Relaxed point defects in AlIr2O6 (P42/mnm)

Each is one defect in a periodic cell, named by the atoms that it adds and removes. Nearby atoms may have rearranged, and its site needn't be the most stable one. Unless it was free, the lattice is the bulk crystal's, which may come from another functional.

One O vacancy (Al10Ir20O59), relaxed in r2SCAN:
89
Lattice="8.891 -4.4455 0 4.4455 8.891 0 0 4.4455 9.1384" pbc="T T T"
O 7.531 -1.332 -0.001
Al 4.455 -0.013 -0.001
Al 8.87 0.001 0.002
O 5.784 1.338 0
O 10.213 1.323 0.001
O 3.135 3.136 -0.001
O 7.55 3.103 0
O 11.949 3.061 0.002
Al 8.883 4.438 -0.001
O 10.223 5.776 -0.001
O 9.738 -0.866 1.442
O 3.583 0.852 1.437
O 12.515 5.313 1.43
O 5.319 8.072 1.43
Ir 6.664 -2.227 1.536
O 5.295 -0.863 1.474
O 8.03 0.85 1.478
Ir 2.242 2.243 1.461
Ir 6.667 2.222 1.545
O 5.299 3.597 1.474
O 9.733 3.577 1.477
O 3.588 5.294 1.475
O 8.033 5.292 1.478
Ir 6.675 6.668 1.538
Ir 11.092 2.203 1.557
Ir 4.435 0.003 3.017
Ir 8.891 -0.014 3.026
O 1.374 1.378 3.033
Ir 4.44 4.443 3.031
Ir 8.891 4.438 3.032
Ir 4.453 8.898 3.01
O 7.521 -1.373 3.09
O 5.805 1.37 3.097
O 10.256 1.354 3.115
O 3.092 3.093 3.12
O 7.52 3.075 3.103
O 5.804 5.818 3.094
O 10.265 5.798 3.093
O 3.077 7.523 3.092
O 7.523 7.522 3.093
Al 2.211 2.215 4.546
O 3.552 0.882 4.563
O 8.016 0.876 4.572
Al 6.667 2.218 4.571
O 9.771 3.548 4.574
O 0.879 3.558 4.573
O 5.334 3.569 4.58
O 3.558 5.336 4.577
O 8.007 5.32 4.575
O 12.465 5.339 4.556
Al 2.217 6.66 4.592
Al 6.665 6.666 4.568
Al 11.116 6.667 4.565
O 5.338 8.021 4.555
O 9.771 8.007 4.56
O 5.819 1.353 6.043
O 3.074 3.079 6.036
O 7.524 3.066 6.048
O 5.803 5.817 6.042
O 10.256 5.799 6.028
O 3.093 7.54 6.019
O 7.519 7.523 6.036
O 11.968 7.522 6.05
O 5.805 10.264 6.036
Ir 8.9 0.005 6.123
O 10.268 1.374 6.103
Ir 4.435 4.449 6.119
Ir 8.89 4.429 6.119
Ir 4.443 8.89 6.103
Ir 8.887 8.887 6.104
Ir 6.665 2.218 7.6
Ir 11.091 6.649 7.585
Ir 6.667 6.668 7.594
Ir 6.675 11.114 7.592
O 8.072 0.867 7.705
O 0.873 3.626 7.704
O 5.296 3.581 7.661
O 9.739 3.578 7.699
O 3.583 5.297 7.699
O 8.028 5.295 7.663
Ir 2.242 6.687 7.676
O 5.299 8.043 7.663
O 9.732 8.025 7.66
O 3.588 9.74 7.662
O 8.032 9.738 7.658
O 3.119 3.087 9.135
Al 13.213 8.763 9.136
Al 4.475 8.92 9.137
O 5.794 10.235 9.135
